Relaxed surfaces of Mn7Al7Ni2 (Pmmm)

Miller indices refer to the conventional cell with roughly a = 3.5 Å, b = 7.8 Å, c = 7.8 Å. A slab's termination, or an adsorbate's site, needn't be the most stable one. Unless it was free, the lattice is the bulk crystal's, which may come from another functional.

A (122) slab with H added as an adsorbate (28 Al, 1 H, 28 Mn and 8 Ni atoms, net moment 50.6 μB), relaxed in RPBE with the first 32 atoms held:
65
Lattice="10.3565 0 0 -4.5232 9.4301 0 0 0 20.7882" pbc="T T F"
Al 2.893 1.4 5.703
Al -0.812 3.77 5.709
Al 4.372 3.804 5.799
Al -3.134 8.383 5.808
Al 2.061 8.4 5.765
Mn 0.294 1.389 5.906
Mn 5.492 1.403 5.883
Mn 8.049 1.432 5.928
Mn 1.779 3.758 5.945
Mn 6.95 3.782 5.932
Al 0.631 6.127 5.852
Al 5.788 6.144 5.851
Mn -0.525 8.484 5.941
Ni -1.961 6.088 6.046
Mn 4.641 8.484 5.98
Ni 3.215 6.106 6.065
Mn 1.798 0.449 7.977
Mn 6.964 0.442 7.958
Mn 5.838 2.807 8.022
Mn 8.427 2.812 8.006
Mn -0.5 5.124 8.043
Al 4.379 0.441 8.091
Al 9.536 0.429 8.126
Al 0.655 2.797 8.076
Mn 3.274 2.822 8.053
Mn 4.676 5.132 8.084
Al 2.082 5.198 8.137
Al 7.236 5.198 8.107
Al -1.659 7.523 8.1
Ni 0.964 7.508 8.054
Al 3.511 7.525 8.121
Ni 6.133 7.509 8.083
Al 2.163 1.802 10.18
Al 7.316 1.802 10.152
Mn -0.462 1.875 10.237
Mn 4.723 1.871 10.2
Al -1.606 4.207 10.222
Mn 3.58 4.179 10.248
Mn 6.127 4.178 10.232
Al -0.13 6.566 10.158
Al 5.022 6.555 10.199
Al -3.827 8.907 10.183
Ni -1.257 8.919 10.206
Al 1.354 8.898 10.18
Ni 3.91 8.923 10.227
Mn 0.982 4.189 10.29
Mn 2.436 6.546 10.336
Mn -2.747 6.55 10.309
Ni 0.988 0.928 12.233
Ni 6.166 0.902 12.227
Mn 7.602 3.247 12.345
Mn 0.19 7.937 12.307
Mn 5.37 7.957 12.347
Al 3.603 0.855 12.433
Al 8.751 0.882 12.431
Mn 2.437 3.236 12.352
Mn -1.258 5.648 12.383
Mn 1.331 5.569 12.422
Mn 3.884 5.596 12.399
Al 5.014 3.204 12.488
Al 2.781 8.042 12.503
Al -2.382 8.07 12.451
Al -0.17 3.246 12.551
Al 6.501 5.615 12.573
H -0.052 6.54 13.381

A (122) slab with H added as an adsorbate (28 Al, 1 H, 28 Mn and 8 Ni atoms, net moment 50.5 μB), relaxed in RPBE with the first 32 atoms held:
65
Lattice="10.3565 0 0 -4.5232 9.4301 0 0 0 20.7882" pbc="T T F"
Al 2.893 1.4 5.703
Al -0.812 3.77 5.709
Al 4.372 3.804 5.799
Al -3.134 8.383 5.808
Al 2.061 8.4 5.765
Mn 0.294 1.389 5.906
Mn 5.492 1.403 5.883
Mn 8.049 1.432 5.928
Mn 1.779 3.758 5.945
Mn 6.95 3.782 5.932
Al 0.631 6.127 5.852
Al 5.788 6.144 5.851
Mn -0.525 8.484 5.941
Ni -1.961 6.088 6.046
Mn 4.641 8.484 5.98
Ni 3.215 6.106 6.065
Mn 1.798 0.449 7.977
Mn 6.964 0.442 7.958
Mn 5.838 2.807 8.022
Mn 8.427 2.812 8.006
Mn -0.5 5.124 8.043
Al 4.379 0.441 8.091
Al 9.536 0.429 8.126
Al 0.655 2.797 8.076
Mn 3.274 2.822 8.053
Mn 4.676 5.132 8.084
Al 2.082 5.198 8.137
Al 7.236 5.198 8.107
Al -1.659 7.523 8.1
Ni 0.964 7.508 8.054
Al 3.511 7.525 8.121
Ni 6.133 7.509 8.083
Al 7.326 1.793 10.148
Al 2.163 1.799 10.186
Mn -0.453 1.879 10.243
Mn 4.725 1.866 10.205
Al -1.608 4.202 10.211
Mn 6.13 4.176 10.24
Al -0.129 6.569 10.164
Al 5.033 6.556 10.173
Al -3.829 8.902 10.207
Ni -1.257 8.92 10.21
Al 1.366 8.9 10.16
Ni 3.915 8.912 10.228
Mn 0.978 4.188 10.282
Mn 3.565 4.191 10.268
Mn -2.75 6.55 10.316
Mn 2.448 6.553 10.333
Ni 1.025 0.9 12.25
Ni 6.198 0.889 12.215
Mn 7.642 3.206 12.34
Mn 0.241 7.949 12.311
Mn 5.389 7.894 12.332
Al 8.807 0.838 12.433
Al 3.62 0.856 12.44
Mn 2.466 3.224 12.355
Mn -1.218 5.602 12.384
Mn 1.371 5.563 12.363
Mn 3.946 5.628 12.368
Al 5.038 3.199 12.482
Al 6.573 5.55 12.534
Al -2.343 8.037 12.484
Al 2.814 8.036 12.495
Al -0.125 3.216 12.578
H 5.115 6.514 13.411

A (122) slab with N added as an adsorbate (28 Al, 28 Mn, 1 N and 8 Ni atoms, net moment 51.1 μB), relaxed in RPBE with the first 32 atoms held:
65
Lattice="10.3565 0 0 -4.5232 9.4301 0 0 0 20.7882" pbc="T T F"
Al 2.893 1.4 5.703
Al -0.812 3.77 5.709
Al 4.372 3.804 5.799
Al -3.134 8.383 5.808
Al 2.061 8.4 5.765
Mn 0.294 1.389 5.906
Mn 5.492 1.403 5.883
Mn 8.049 1.432 5.928
Mn 1.779 3.758 5.945
Mn 6.95 3.782 5.932
Al 0.631 6.127 5.852
Al 5.788 6.144 5.851
Mn -0.525 8.484 5.941
Ni -1.961 6.088 6.046
Mn 4.641 8.484 5.98
Ni 3.215 6.106 6.065
Mn 1.798 0.449 7.977
Mn 6.964 0.442 7.958
Mn 5.838 2.807 8.022
Mn 8.427 2.812 8.006
Mn -0.5 5.124 8.043
Al 4.379 0.441 8.091
Al 9.536 0.429 8.126
Al 0.655 2.797 8.076
Mn 3.274 2.822 8.053
Mn 4.676 5.132 8.084
Al 2.082 5.198 8.137
Al 7.236 5.198 8.107
Al -1.659 7.523 8.1
Ni 0.964 7.508 8.054
Al 3.511 7.525 8.121
Ni 6.133 7.509 8.083
Al 7.325 1.794 10.148
Al 2.169 1.825 10.219
Mn 4.735 1.848 10.182
Mn -0.461 1.873 10.232
Al -1.61 4.203 10.199
Mn 3.583 4.172 10.25
Mn 6.136 4.174 10.221
Al 5.005 6.544 10.227
Al -0.155 6.573 10.177
Al -3.825 8.91 10.195
Ni -1.263 8.928 10.206
Al 1.361 8.898 10.161
Ni 3.915 8.915 10.219
Mn 0.978 4.207 10.29
Mn 2.411 6.537 10.336
Mn -2.764 6.55 10.309
Ni 1.017 0.909 12.25
Ni 6.193 0.884 12.218
Mn 7.651 3.235 12.325
Mn 0.239 7.947 12.324
Al 3.613 0.869 12.444
Al 8.78 0.863 12.429
Al 5.073 3.162 12.423
Mn 2.469 3.265 12.44
Mn -1.27 5.606 12.393
Mn 1.263 5.617 12.389
Mn 5.418 7.943 12.365
Al -0.137 3.215 12.531
Mn 3.884 5.574 12.461
Al -2.341 8.047 12.477
Al 2.837 8.03 12.46
Al 6.487 5.577 12.589
N 2.513 4.81 13.406

A (122) slab with N added as an adsorbate (28 Al, 28 Mn, 1 N and 8 Ni atoms, net moment 49.7 μB), relaxed in RPBE with the first 32 atoms held:
65
Lattice="10.3565 0 0 -4.5232 9.4301 0 0 0 20.7882" pbc="T T F"
Al 2.893 1.4 5.703
Al -0.812 3.77 5.709
Al 4.372 3.804 5.799
Al -3.134 8.383 5.808
Al 2.061 8.4 5.765
Mn 0.294 1.389 5.906
Mn 5.492 1.403 5.883
Mn 8.049 1.432 5.928
Mn 1.779 3.758 5.945
Mn 6.95 3.782 5.932
Al 0.631 6.127 5.852
Al 5.788 6.144 5.851
Mn -0.525 8.484 5.941
Ni -1.961 6.088 6.046
Mn 4.641 8.484 5.98
Ni 3.215 6.106 6.065
Mn 1.798 0.449 7.977
Mn 6.964 0.442 7.958
Mn 5.838 2.807 8.022
Mn 8.427 2.812 8.006
Mn -0.5 5.124 8.043
Al 4.379 0.441 8.091
Al 9.536 0.429 8.126
Al 0.655 2.797 8.076
Mn 3.274 2.822 8.053
Mn 4.676 5.132 8.084
Al 2.082 5.198 8.137
Al 7.236 5.198 8.107
Al -1.659 7.523 8.1
Ni 0.964 7.508 8.054
Al 3.511 7.525 8.121
Ni 6.133 7.509 8.083
Al 2.159 1.806 10.187
Al 7.312 1.808 10.157
Mn -0.466 1.869 10.223
Mn 4.723 1.866 10.203
Al -1.598 4.209 10.22
Mn 3.599 4.167 10.235
Mn 6.128 4.184 10.235
Al -0.134 6.572 10.169
Al 5.019 6.553 10.2
Al -3.835 8.908 10.173
Ni -1.265 8.929 10.191
Al 1.349 8.892 10.181
Ni 3.904 8.926 10.228
Mn 0.989 4.205 10.296
Mn -2.749 6.544 10.312
Mn 2.434 6.527 10.342
Ni 0.979 0.927 12.233
Ni 6.163 0.909 12.229
Mn 7.602 3.273 12.347
Mn 0.166 7.918 12.302
Mn 5.347 7.968 12.334
Al 3.608 0.842 12.449
Al 8.742 0.898 12.429
Mn 2.447 3.239 12.367
Mn -1.269 5.639 12.41
Mn 1.371 5.55 12.448
Mn 3.889 5.595 12.419
Al -2.414 8.094 12.409
Al -0.164 3.234 12.492
Al 5.021 3.202 12.486
Al 2.765 8.054 12.468
Al 6.499 5.636 12.596
N 0.043 6.475 13.349

A (122) slab (28 Al, 28 Mn and 8 Ni atoms, net moment 51.3 μB), relaxed in RPBE with the first 32 atoms held:
64
Lattice="10.3565 0 0 -4.5232 9.4301 0 0 0 20.7882" pbc="T T F"
Al 2.893 1.4 5.703
Al -0.812 3.77 5.709
Al 4.372 3.804 5.799
Al -3.134 8.383 5.808
Al 2.061 8.4 5.765
Mn 0.294 1.389 5.906
Mn 5.492 1.403 5.883
Mn 8.049 1.432 5.928
Mn 1.779 3.758 5.945
Mn 6.95 3.782 5.932
Al 0.631 6.127 5.852
Al 5.788 6.144 5.851
Mn -0.525 8.484 5.941
Ni -1.961 6.088 6.046
Mn 4.641 8.484 5.98
Ni 3.215 6.106 6.065
Mn 1.798 0.449 7.977
Mn 6.964 0.442 7.958
Mn 5.838 2.807 8.022
Mn 8.427 2.812 8.006
Mn -0.5 5.124 8.043
Al 4.379 0.441 8.091
Al 9.536 0.429 8.126
Al 0.655 2.797 8.076
Mn 3.274 2.822 8.053
Mn 4.676 5.132 8.084
Al 2.082 5.198 8.137
Al 7.236 5.198 8.107
Al -1.659 7.523 8.1
Ni 0.964 7.508 8.054
Al 3.511 7.525 8.121
Ni 6.133 7.509 8.083
Al 7.323 1.799 10.15
Al 2.168 1.798 10.182
Mn -0.453 1.873 10.243
Mn 4.727 1.862 10.204
Al -1.606 4.199 10.209
Mn 6.131 4.176 10.235
Al -0.134 6.566 10.161
Al 5.024 6.555 10.2
Al -3.818 8.904 10.188
Ni -1.254 8.917 10.204
Al 1.37 8.899 10.164
Ni 3.914 8.916 10.235
Mn 0.976 4.185 10.281
Mn 3.566 4.186 10.263
Mn -2.752 6.546 10.31
Mn 2.437 6.552 10.332
Ni 1.009 0.907 12.242
Ni 6.19 0.886 12.219
Mn 7.626 3.241 12.338
Mn 0.238 7.94 12.3
Mn 5.405 7.945 12.347
Al 3.618 0.847 12.436
Al 8.771 0.87 12.433
Mn 2.456 3.213 12.36
Mn -1.248 5.606 12.378
Mn 1.354 5.561 12.36
Mn 3.915 5.589 12.411
Al 5.036 3.188 12.488
Al -2.342 8.04 12.478
Al 2.82 8.024 12.527
Al -0.142 3.225 12.579
Al 6.513 5.597 12.586
